Relaxed structures: amorphous SiO2/HfO2 with an oxide layer of 75% C and 25% Sc

Each slab has the added oxide between SiO2 below and HfO2 above. Learned potentials melted, quenched and relaxed it. DFT then relaxed only its middle, for up to 12 steps.

A slab (C6Hf24O111Sc2Si24), relaxed in r2SCAN:
167
Lattice="10.5 0 0 0 10.5 0 0 0 30" pbc="T T F"
O 8.751 1.072 5.238
O 0.899 1.515 5.355
O 9.747 3.645 5.446
O 7.981 8.925 5.516
O 6.188 0.344 5.716
O 9.071 6.394 5.722
O 3.649 1.097 5.77
Si 9.928 2.061 5.826
Si 7.746 10.481 5.955
O 7.373 4.471 6.094
Si 8.949 4.845 6.227
Si 2.13 1.106 6.353
Si 8.864 7.868 6.397
O 10.311 8.581 6.476
Si 5.07 1.144 6.568
O 5.533 2.681 6.734
O 1.906 10.106 6.93
Si 6.373 3.944 7.245
O 9.815 1.931 7.455
O 2.064 2.247 7.487
O 8.029 0.079 7.561
O 5.334 5.141 7.586
Si 0.784 9.171 7.613
O 9.45 4.824 7.784
O 8.181 7.773 7.882
O 4.922 0.519 8.068
O 1.421 7.861 8.299
Si 9.256 0.728 8.394
O 7.304 3.575 8.539
O 10.433 10.126 8.625
O 3.167 4.187 8.735
Si 4.35 5.271 8.854
O 3.718 6.763 8.934
Si 2.384 2.801 8.95
Si 8.525 4.511 9.089
Si 2.283 7.26 9.5
Si 8.058 7.476 9.468
Si 4.607 0.853 9.616
O 7.928 5.893 9.631
O 3.232 1.684 9.736
O 8.738 1.251 9.81
O 1.082 3.015 9.843
O 5.242 4.94 10.147
O 5.737 1.795 10.298
O 1.646 5.984 10.29
O 6.759 7.993 10.319
O 9.355 8.088 10.264
O 9.3 3.966 10.38
O 4.464 10.028 10.529
O 2.321 8.412 10.621
Si 0.133 3.38 11.08
Si 8.814 1.228 11.432
Si 5.087 4.943 11.747
Si 1.994 5.547 11.83
Si 9.322 8.682 11.791
Si 5.947 2.023 11.897
O 10.145 2.054 11.878
Si 6.602 7.677 11.934
O 8.825 10.199 11.883
O 3.492 4.995 12.043
O 0.885 4.393 12.116
O 7.531 1.876 12.154
Si 1.91 8.425 12.189
Si 4.506 9.918 12.16
O 5.953 6.216 12.274
O 5.579 3.531 12.355
O 0.331 8.759 12.386
O 8.137 7.805 12.535
O 5.6 8.787 12.547
O 5.031 0.891 12.665
O 1.962 6.886 12.758
O 3.037 9.463 12.769
O 10.476 5.506 15.096
C 0.219 6.648 15.203
O 0.469 7.772 15.312
O 1.712 0.528 15.398
O 3.517 7.73 15.376
C 1.306 1.507 15.858
O 0.884 2.5 16.312
O 4.767 0.447 16.377
C 3.284 7.956 16.481
O 3.903 2.506 16.618
O 7.223 6.81 16.679
C 4.799 1.631 16.805
O 5.982 8.618 16.84
O 8.96 3.632 17.093
O 5.66 4.744 17.087
O 2.082 4.968 17.068
O 9.962 10.04 17.202
C 6.979 7.898 17.252
O 5.867 1.904 17.562
Hf 0.188 4.553 17.59
Hf 7.562 4.943 17.613
O 3.018 8.181 17.601
Hf 3.871 4.372 17.701
O 9.437 6.095 17.68
Sc 6.068 10.29 17.956
O 7.678 8.395 18.256
C 10.403 9.919 18.312
O 0.29 8.787 18.911
O 4.587 0.362 19.237
O 0.062 0.477 19.163
O 0.207 3.377 19.228
O 3.752 5.788 19.246
O 4.109 3.251 19.33
O 7.412 3.372 19.338
O 7.425 0.705 19.411
O 7.541 5.967 19.38
O 0.576 5.999 19.462
Hf 9.216 7.135 19.507
Sc 2.288 7.061 19.644
Hf 5.719 2.147 19.789
Hf 9.124 2.203 19.773
O 2.4 8.846 20.58
O 9.078 8.796 20.769
O 5.774 8.917 20.756
Hf 0.552 4.596 21.029
Hf 3.95 4.677 21.003
Hf 7.325 4.822 21.047
Hf 7.451 9.913 21.039
Hf 0.664 10.027 20.963
Hf 4.08 9.992 20.966
O 9.178 3.539 21.233
O 2.228 3.659 21.22
O 5.714 3.52 21.265
O 2.192 0.697 21.42
O 9.31 0.872 21.379
O 9.219 6.133 21.351
O 2.272 6.184 21.442
O 5.722 0.905 21.476
O 5.717 6.004 21.502
O 0.491 4.965 23.094
O 3.983 4.958 23.091
O 7.484 4.959 23.089
O 0.483 10.214 23.089
O 3.984 10.21 23.086
O 7.488 10.208 23.087
O 0.486 2.243 23.28
O 3.986 2.236 23.283
O 7.488 2.235 23.283
O 0.488 7.491 23.282
O 3.986 7.484 23.285
O 7.487 7.485 23.284
Hf 2.234 1.124 23.569
Hf 5.735 1.122 23.57
Hf 9.238 1.123 23.572
Hf 2.236 6.372 23.577
Hf 5.736 6.371 23.574
Hf 9.238 6.374 23.573
Hf 0.487 3.708 24.675
Hf 3.985 3.707 24.674
Hf 7.487 3.706 24.672
Hf 0.487 8.961 24.673
Hf 3.987 8.958 24.671
Hf 7.488 8.958 24.672
O 5.734 5 25.047
O 9.233 5 25.044
O 2.235 10.253 25.041
O 5.736 10.251 25.043
O 9.235 10.251 25.047
O 2.234 2.559 25.098
O 5.737 2.559 25.097
O 9.238 2.559 25.1
O 2.236 5.002 25.053
O 2.236 7.812 25.101
O 5.737 7.81 25.097
O 9.238 7.809 25.1

A slab (C6Hf24O111Sc2Si24), relaxed in r2SCAN:
167
Lattice="10.5 0 0 0 10.5 0 0 0 31" pbc="T T F"
O 8.5 3.417 5.392
O 6.526 1.433 5.91
Si 7.221 2.867 6.311
O 3.839 0.305 6.48
O 5.876 3.805 6.524
Si 9.366 3.855 6.781
Si 5.399 0.698 6.876
O 9.153 5.465 6.934
O 0.466 3.497 7.001
O 6.089 9.77 7.144
O 1.533 9.385 7.331
Si 2.679 0.043 7.628
O 3.312 3.668 7.625
O 8.234 2.994 7.664
O 7.688 7.738 7.722
Si 4.943 3.433 7.835
O 1.906 1.447 7.859
Si 1.785 3.06 7.926
O 5.182 1.82 8.067
Si 8.811 6.591 8.055
O 10.291 7.312 8.247
Si 6.584 8.789 8.312
Si 1.046 8.331 8.51
O 5.242 8.067 8.934
O 5.672 4.279 9.015
O 2.461 7.602 8.953
O 3.459 9.999 8.974
O 8.081 5.749 9.252
O 1.367 3.552 9.423
O 7.314 9.8 9.36
Si 3.756 8.474 9.505
O 0.505 9.265 9.724
Si 6.831 4.952 9.934
O 3.497 3.182 10.901
Si 1.898 3.456 10.934
O 6 5.974 10.894
Si 7.648 9.872 10.927
O 7.504 3.876 10.963
O 3.738 8.345 11.114
O 8.803 8.765 11.176
Si 10.415 8.973 11.191
O 8.146 0.774 11.6
O 6.247 9.581 11.677
O 1.261 2.243 11.825
O 1.597 4.796 11.823
O 0.556 7.646 11.856
O 5.094 1.496 12.079
O 0.303 10.2 12.148
Si 4.268 2.875 12.305
O 9.592 4.681 12.38
Si 8.089 4.153 12.462
Si 5.768 5.67 12.473
O 5.007 4.248 12.699
Si 3.99 8.173 12.706
Si 5.552 0.09 12.757
Si 0.532 4.79 13.075
O 7.217 5.355 13.15
O 5.041 6.982 13.06
Si 8.057 1.176 13.194
O 8.033 2.78 13.312
O 4.402 9.624 13.35
Si 1.652 2.256 13.432
Si 1.052 7.591 13.406
O 3.237 2.557 13.515
O 2.639 7.773 13.473
O 6.692 0.534 13.82
Si 0.176 10.329 13.773
O 0.808 3.507 14.03
O 0.645 6.136 13.959
O 9.244 0.513 14.054
O 1.349 0.864 14.169
O 0.35 8.783 14.28
O 8.051 8.617 15.484
O 9.073 4.529 15.853
C 8.758 8.176 16.272
O 5.108 6.891 16.459
O 0.021 10.365 16.533
O 2.402 4.022 16.575
O 7.289 1.995 16.7
C 8.682 4.551 16.93
O 1.221 5.897 17.119
O 9.394 7.655 17.104
C 4.865 7.807 17.117
C 0.97 0.046 17.296
O 1.723 1.09 17.313
C 1.635 4.691 17.31
C 7.419 1.194 17.51
O 4.623 8.739 17.776
O 8.259 4.575 18.016
Hf 3.114 2.495 18.211
O 1.251 9.564 18.222
O 7.589 0.361 18.319
O 4.589 1.184 18.257
O 4.469 4.023 18.31
O 1.232 4.074 18.405
Sc 0.715 7.364 18.522
O 2.069 6.612 19.687
Sc 4.486 10.333 19.66
O 2.575 1.159 19.842
O 6.563 5.982 19.942
O 9.957 6.045 19.875
O 10.013 8.615 19.99
O 9.955 0.69 20.079
O 6.635 3.389 20.103
Hf 4.964 4.601 20.072
O 6.492 9.029 20.093
O 2.952 3.673 20.235
O 2.989 9.069 20.224
O 9.91 3.543 20.25
Hf 1.121 4.775 20.425
Hf 8.345 9.863 20.372
Hf 1.213 10.128 20.374
Hf 8.226 4.816 20.45
O 4.472 6.283 21.21
O 4.795 1.049 21.284
O 7.982 0.958 21.537
Hf 2.905 7.525 21.529
Hf 6.286 7.475 21.467
Hf 9.934 2.088 21.609
Hf 2.933 2.174 21.62
Hf 9.986 7.312 21.647
Hf 6.392 2.195 21.702
O 8.206 6.255 21.831
O 1.216 0.978 21.927
O 4.753 3.523 22.045
O 1.165 6.169 21.952
O 1.114 8.772 22.022
O 8.297 8.771 22.028
O 1.188 3.462 22.069
O 8.19 3.502 22.115
O 4.703 8.598 22.137
O 2.94 2.328 23.735
O 6.436 2.331 23.737
O 9.942 2.335 23.733
O 2.941 7.579 23.726
O 6.441 7.583 23.73
O 9.94 7.585 23.734
O 2.94 4.853 23.922
O 6.442 4.858 23.925
O 9.939 4.862 23.931
O 2.942 10.106 23.928
O 6.443 10.11 23.923
O 9.942 10.111 23.92
Hf 1.188 3.743 24.217
Hf 4.691 3.739 24.216
Hf 8.191 3.745 24.218
Hf 1.191 8.993 24.212
Hf 4.692 8.992 24.212
Hf 8.192 8.994 24.213
Hf 2.942 1.076 25.319
Hf 6.442 1.076 25.318
Hf 9.943 1.078 25.315
Hf 2.942 6.327 25.309
Hf 6.442 6.329 25.313
Hf 9.942 6.332 25.319
O 1.187 2.37 25.691
O 4.687 2.372 25.695
O 8.193 2.37 25.688
O 1.193 5.181 25.742
O 4.691 5.18 25.736
O 8.189 5.182 25.747
O 1.193 7.622 25.685
O 4.69 7.621 25.684
O 8.191 7.623 25.686
O 1.19 10.428 25.741
O 4.694 10.43 25.74
O 8.192 10.428 25.741

A slab (C6Hf24O111Sc2Si24), relaxed in r2SCAN:
167
Lattice="10.5 0 0 0 10.5 0 0 0 30" pbc="T T F"
O 1.021 2.878 5.326
O 8.848 3.365 5.305
O 9.662 0.844 5.456
O 3.728 3.622 5.491
O 1.872 5.429 5.512
O 8.555 5.945 5.535
O 8.934 8.699 5.453
O 5.6 1.878 5.794
Si 10.038 2.383 5.845
O 6.349 4.383 5.787
Si 2.183 3.877 5.921
Si 7.954 4.515 6.052
O 3.03 7.819 6.14
Si 5.149 3.364 6.239
Si 8.817 10.15 6.188
Si 9.135 7.288 6.254
O 4.617 9.996 6.308
O 7.244 10.468 6.304
O 0.26 7.228 6.432
Si 1.817 6.752 6.467
Si 5.798 0.552 6.684
Si 4.233 8.568 6.974
O 5.679 7.827 7.169
O 10.024 2.492 7.473
O 2.139 3.711 7.542
O 8.223 7.359 7.613
O 8.171 4.303 7.667
O 9.385 9.998 7.689
O 4.959 3.397 7.867
O 2.187 6.271 7.979
O 5.723 0.973 8.266
Si 6.803 7.678 8.338
Si 9.48 3.697 8.415
O 0.044 4.913 8.518
O 3.749 8.803 8.488
O 1.15 9.013 8.486
Si 1.66 4.864 8.574
Si 10.202 9.527 8.97
Si 5.296 2.334 9.065
O 6.267 6.503 9.336
Si 2.455 8.82 9.412
O 7.074 8.939 9.386
O 9.299 3.148 9.906
O 9.512 8.335 9.863
O 10.345 0.287 9.977
O 6.508 2.915 9.985
O 4.078 2.082 10.131
O 2.174 4.588 10.054
O 2.333 7.508 10.343
O 2.588 10.056 10.432
Si 8.113 8.666 10.653
Si 6.104 6.556 10.958
Si 9.508 3.201 11.508
Si 6.524 3.512 11.508
O 6.099 5.064 11.524
O 4.694 7.173 11.459
O 7.378 7.47 11.484
Si 10.009 0.234 11.565
Si 1.858 4.497 11.64
Si 3.102 7.251 11.746
O 8.604 9.86 11.677
Si 3.91 2.185 11.77
O 0.26 4.2 11.879
Si 2.412 10.057 12.04
O 9.842 1.737 12.088
O 8.035 3.529 12.111
O 2.779 3.281 12.166
O 5.384 2.655 12.314
O 2.395 5.893 12.315
O 0.809 10.154 12.372
O 3.375 0.8 12.465
O 2.889 8.607 12.651
O 4.463 5.899 14.463
O 7.288 0.656 14.693
C 3.491 5.37 14.84
O 0.642 7.534 14.771
C 10.441 8.418 15.026
O 2.524 4.842 15.2
O 9.727 9.3 15.276
O 2.422 9.981 15.352
C 7.036 10.398 15.518
O 0.217 2.285 15.601
C 3.409 9.42 15.576
O 4.381 8.81 15.787
O 4.783 1.161 16.101
O 5.902 3.111 16.085
C 9.81 2.464 16.287
O 6.893 9.569 16.34
C 4.914 2.327 16.454
O 8.871 2.649 16.961
O 4.07 2.957 17.279
O 7.199 6.229 17.36
O 4.487 6.28 17.424
Sc 5.881 7.723 17.389
Sc 5.747 4.638 17.451
O 7.188 4.194 18.899
O 7.235 8.232 18.916
O 2.109 0.976 18.991
O 2.162 4.553 18.959
O 9.711 4.55 19.038
O 2.181 8.04 19
O 9.728 7.986 19.017
O 4.711 8.31 18.984
O 7.349 0.986 19.052
O 9.824 0.971 19.072
Hf 8.459 6.264 19.096
O 4.571 0.958 19.17
O 4.657 4.486 19.22
Hf 3.314 2.718 19.301
Hf 3.317 6.249 19.253
Hf 8.536 2.689 19.41
Hf 3.241 9.809 19.495
Hf 8.528 9.798 19.476
Hf 0.716 1.035 20.546
Hf 0.683 4.563 20.493
Hf 0.665 7.953 20.519
Hf 5.951 1.009 20.601
O 7.066 6.248 20.551
Hf 5.937 8.063 20.61
O 1.804 2.787 20.726
Hf 6.01 4.437 20.659
O 1.808 6.267 20.756
O 7.137 2.723 20.92
O 1.79 9.756 20.869
O 7.102 9.763 20.922
O 4.561 2.748 21.026
O 9.803 2.761 20.997
O 9.779 6.279 20.976
O 4.534 6.389 20.957
O 9.792 9.739 21.025
O 4.542 9.736 21.085
O 0.44 1.02 22.688
O 5.693 1.023 22.707
O 0.44 4.515 22.692
O 5.691 4.521 22.707
O 0.441 8.02 22.69
O 5.693 8.017 22.706
O 3.165 1.019 22.895
O 8.412 1.016 22.891
O 3.166 4.515 22.897
O 8.411 4.517 22.885
O 3.167 8.02 22.896
O 8.412 8.016 22.882
Hf 4.283 2.767 23.193
Hf 9.529 2.767 23.17
Hf 4.284 6.268 23.19
Hf 9.531 6.266 23.169
Hf 4.281 9.77 23.189
Hf 9.529 9.766 23.169
Hf 1.688 1.016 24.278
Hf 6.948 1.015 24.289
Hf 1.692 4.514 24.28
Hf 6.948 4.516 24.286
Hf 1.692 8.018 24.277
Hf 6.949 8.014 24.285
O 0.398 2.766 24.645
O 0.399 6.268 24.644
O 0.396 9.772 24.643
O 2.84 2.764 24.714
O 5.653 2.771 24.666
O 8.096 2.768 24.703
O 2.838 6.267 24.706
O 5.652 6.268 24.666
O 8.097 6.267 24.701
O 2.837 9.767 24.71
O 5.652 9.77 24.661
O 8.096 9.761 24.703

A slab (C6Hf24O111Sc2Si24), relaxed in r2SCAN:
167
Lattice="10.5 0 0 0 10.5 0 0 0 30" pbc="T T F"
O 0.058 4.29 5.146
O 0.013 8.662 5.138
O 8.322 10.027 5.217
O 9.067 2.102 5.255
O 1.52 6.485 5.389
O 8.272 7.332 5.412
O 6.614 1.457 5.536
O 2.605 4.09 5.511
O 2.578 8.879 5.478
O 8.034 4.657 5.609
Si 9.26 3.594 5.815
Si 9.034 8.709 5.788
Si 8.101 0.973 5.891
Si 1.323 4.971 5.886
Si 1.286 8.006 5.867
O 4.821 10.1 5.902
O 4.25 2.17 5.995
O 4.728 7.453 6.032
O 4.949 4.838 6.334
Si 3.943 8.838 6.328
Si 5.319 1.043 6.391
Si 3.852 3.66 6.424
Si 8.076 6.075 6.415
Si 5.199 6.271 7.038
O 6.773 6.34 7.299
O 9.481 3.463 7.432
O 9.126 8.83 7.412
O 8.233 0.871 7.514
O 1.112 4.947 7.514
O 9.29 6.03 7.497
O 1.049 8.034 7.479
O 3.565 8.89 7.907
O 5.707 0.946 7.982
O 3.523 3.583 7.984
Si 10.117 4.784 8.136
Si 10.39 8.672 8.415
O 4.507 6.543 8.486
Si 7.152 0.854 8.733
O 1.491 1.993 8.761
O 0.362 10.102 9.013
Si 3.848 7.886 9.144
Si 2.753 2.937 9.196
O 7.367 2.156 9.686
O 10.039 4.69 9.715
O 10.058 7.715 9.667
O 7.363 10.072 9.739
Si 0.707 0.976 9.767
O 3.746 2.005 10.084
O 2.602 7.379 10.054
O 4.726 8.825 10.131
O 2.268 4.141 10.16
O 9.872 1.687 10.302
Si 8.434 2.083 10.915
O 6.349 6.089 11
O 1.671 0.74 11.066
Si 9.704 4.678 11.294
Si 9.884 7.66 11.276
Si 7.585 9.864 11.367
Si 3.096 1.449 11.469
C 5.896 5.135 11.486
O 8.547 3.565 11.582
O 9.29 6.194 11.697
Si 2.419 7.266 11.676
O 8.824 8.836 11.673
Si 4.642 9.284 11.689
Si 2.108 4.221 11.765
O 7.968 0.872 11.909
O 4.06 0.278 12.011
O 5.43 4.187 11.968
O 0.878 7.766 11.964
O 0.517 4.208 12.124
O 6.226 9.331 12.1
O 2.642 5.714 12.179
O 2.765 2.82 12.358
O 3.586 8.204 12.353
O 5.261 1.993 14.114
C 6.159 2.677 14.377
O 2.211 0.032 14.579
O 7.061 3.369 14.621
C 1.159 0.476 14.817
O 0.958 5.447 14.926
O 0.105 0.915 15.04
C 0.166 4.644 15.236
O 9.863 3.863 15.502
O 3.9 5.602 15.488
O 5.491 10.283 16
O 7.655 0.221 16.152
C 4.737 5.203 16.332
O 3.244 8.241 16.283
C 6.692 9.897 16.283
O 4.85 3.94 16.631
Hf 2.282 6.511 16.688
O 6.895 8.689 16.681
O 5.492 5.999 17.035
O 0.699 7.488 17.019
Hf 3.773 9.881 17.078
O 2.666 1.105 17.24
Sc 8.596 1.532 17.45
O 1.888 4.404 17.466
O 10.4 2.13 18.038
O 7.459 2.942 18.117
Hf 3.365 2.959 18.052
Hf 6.281 7.699 18.429
Sc 6.078 4.39 18.482
O 5.091 9.425 18.469
O 10.315 9.585 18.53
O 2.649 6.793 18.587
O 5.069 2.253 18.732
Hf 1.147 0.658 18.799
O 7.272 5.954 18.952
O 10.451 5.975 18.967
Hf 0.873 7.835 19.031
O 2.572 9.587 18.98
O 8.125 0.642 19.147
Hf 0.529 3.961 19.072
O 4.126 4.604 19.15
O 2.026 2.406 19.462
O 7.637 8.47 19.505
Hf 6.747 1.955 19.861
O 4.861 7.458 20.043
O 9.313 4.058 20.063
Hf 3.318 5.979 20.332
Hf 8.852 5.99 20.261
Hf 9.025 9.657 20.276
Hf 4.237 9.395 20.367
O 0.4 0.224 20.64
O 5.576 0.429 20.61
O 6.393 3.916 20.623
O 9.946 7.835 20.603
O 1.714 4.623 20.694
O 1.994 7.398 20.992
O 7.714 1.672 21.694
O 2.932 10.031 21.86
O 10.363 2.25 22.025
O 10.04 5.55 22.086
O 7.789 6.553 22.11
O 4.372 5.767 22.227
O 7.961 9.384 22.166
O 5.277 9.141 22.308
Hf 1.166 0.591 22.508
Hf 0.88 3.936 22.472
Hf 5.864 4.249 22.493
Hf 6.306 0.487 22.575
O 5.169 2.327 22.648
Hf 0.772 7.198 22.73
O 0.314 9.166 22.844
O 2.193 2.487 22.999
Hf 6.444 7.67 23.255
Hf 8.864 2.172 23.418
O 7.497 3.667 23.54
O 1.808 5.393 23.478
Hf 8.652 5.48 23.635
Hf 3.652 9.307 23.711
O 6.374 5.743 23.942
O 2.355 7.72 23.937
Hf 9.037 9.45 23.877
O 10.184 0.722 24.028
Hf 3.662 5.98 24.041
O 7.686 0.628 24.083
Hf 3.779 2.077 24.081
O 9.96 3.86 24.061
O 9.735 7.14 24.121
O 2.457 0.369 24.241
O 4.97 0.388 24.201
O 4.74 7.693 24.474
O 4.109 4.027 24.556
O 7.503 8.428 24.648

A slab (C6Hf24O111Sc2Si24), relaxed in r2SCAN:
167
Lattice="10.5 0 0 0 10.5 0 0 0 30" pbc="T T F"
O 4.976 3.59 5.341
O 7.311 4.863 5.393
O 5.118 6.359 5.402
O 5.819 0.955 5.543
O 6.064 8.851 5.454
O 8.697 2.614 5.647
O 8.28 0.032 5.674
O 0.345 1.408 5.72
O 3.318 1.573 5.82
Si 5.746 4.946 5.858
Si 4.845 2.131 6.093
Si 5.002 7.804 6.131
O 3.46 8.271 6.057
Si 6.719 10.214 6.078
Si 9.296 1.217 6.223
Si 8.514 4.124 6.205
O 9.864 5.05 6.151
Si 1.825 1.175 6.397
O 1.703 10.051 6.403
O 1.164 7.209 6.608
Si 2.095 8.552 6.883
Si 0.31 5.913 7.182
O 5.679 4.941 7.49
O 5.481 2.404 7.603
O 1.847 2.175 7.685
O 7.958 3.794 7.702
O 5.318 7.782 7.731
O 6.62 9.999 7.715
O 9.252 0.925 7.853
O 1.253 4.799 7.915
Si 6.4 3.652 8.174
O 9.771 6.56 8.208
O 2.117 8.838 8.482
Si 1.799 3.466 8.664
Si 5.643 9.071 8.665
O 8.858 8.914 8.882
O 4.357 10.012 8.982
Si 9.297 10.424 9.244
O 3.186 3.851 9.444
Si 8.92 7.364 9.363
Si 2.82 9.856 9.582
O 6.368 3.489 9.738
O 0.774 3.012 9.809
O 7.935 6.103 9.806
O 2.33 0.887 9.884
O 6.33 8.485 10.012
O 0.122 9.917 10.171
O 8.265 0.641 10.288
Si 1.485 1.939 10.806
O 8.858 8.007 10.962
O 2.456 9.183 11.02
Si 3.167 4.083 11.078
Si 6.185 3.444 11.316
Si 7.268 8.328 11.349
O 2.103 5.298 11.36
Si 8.091 5.763 11.432
Si 0.862 9.088 11.463
O 4.71 4.097 11.624
O 0.24 1.587 11.696
O 2.554 2.727 11.749
O 9.69 5.509 11.687
Si 7.601 0.714 11.784
O 6.474 1.909 11.825
O 0.777 7.5 11.824
O 7.348 4.399 11.924
Si 0.748 5.897 12.146
O 6.997 9.721 12.12
O 7.096 6.918 12.175
O 0.431 9.877 12.827
O 8.673 0.911 12.973
Si 10.302 0.881 13.075
O 0.877 5.281 13.626
O 0.245 1.833 14.279
O 5.324 5.106 14.361
Sc 0.723 3.681 14.759
C 6.356 5.246 14.846
O 7.013 9.548 15.09
O 7.585 2.548 15.38
O 7.393 5.384 15.369
O 8.988 7.588 15.598
O 10.47 9.318 15.633
O 3.837 9.833 15.64
C 6.722 8.703 15.807
C 8.251 1.789 15.956
O 2.329 3.228 16.007
C 10.098 8.238 15.985
C 4.536 0.088 16.153
O 10.062 4.389 16.209
O 8.877 1.013 16.547
O 6.309 7.871 16.531
O 5.285 0.849 16.639
Hf 9.193 5.955 16.854
O 0.225 7.436 16.889
C 2.277 2.52 17.045
O 1.93 1.303 17.077
O 2.568 3.1 18.204
O 7.638 5.884 18.288
O 7.557 2.528 18.633
O 2.197 9.447 18.628
O 7.432 9.542 18.625
O 5.096 2.56 18.74
O 10.152 5.812 18.67
O 2.192 5.999 18.689
O 5.117 6.006 18.737
O 4.976 9.502 18.704
O 10.172 9.523 18.684
Hf 0.947 0.561 18.836
O 0.005 2.519 18.781
Sc 1.071 7.783 18.927
Hf 6.326 0.782 19.041
Hf 6.2 7.824 18.957
Hf 6.322 4.239 19.057
Hf 1.063 4.338 19.078
O 2.495 0.918 20.144
Hf 3.561 9.511 20.144
Hf 3.704 2.547 20.196
Hf 8.97 2.485 20.157
Hf 8.879 6.02 20.24
Hf 3.606 6.053 20.163
Hf 8.863 9.481 20.162
O 7.682 7.672 20.308
O 7.753 0.776 20.447
O 7.748 4.296 20.444
O 2.5 4.204 20.478
O 2.529 7.768 20.459
O 10.261 0.725 20.617
O 5.025 0.785 20.635
O 10.216 7.707 20.607
O 5.027 7.786 20.622
O 5.048 4.264 20.656
O 10.271 4.283 20.683
O 3.865 2.512 22.314
O 9.116 2.508 22.313
O 3.867 6.005 22.308
O 9.115 6.01 22.308
O 3.865 9.521 22.306
O 9.113 9.52 22.305
O 1.14 2.51 22.512
O 6.391 2.507 22.502
O 1.137 6.007 22.506
O 6.389 6.003 22.509
O 1.138 9.511 22.502
O 6.387 9.506 22.506
Hf 0.022 0.76 22.797
Hf 5.272 0.757 22.794
Hf 0.024 4.256 22.8
Hf 5.272 4.253 22.799
Hf 0.025 7.76 22.792
Hf 5.278 7.755 22.796
Hf 2.608 2.508 23.899
Hf 7.855 2.504 23.895
Hf 2.61 6.007 23.891
Hf 7.86 6.004 23.894
Hf 2.609 9.512 23.89
Hf 7.86 9.508 23.891
O 1.456 0.757 24.323
O 3.898 0.76 24.268
O 6.705 0.757 24.32
O 9.147 0.756 24.269
O 1.459 4.261 24.326
O 3.9 4.259 24.272
O 6.708 4.252 24.324
O 9.147 4.259 24.268
O 1.463 7.76 24.314
O 3.902 7.761 24.261
O 6.713 7.755 24.32
O 9.152 7.761 24.262
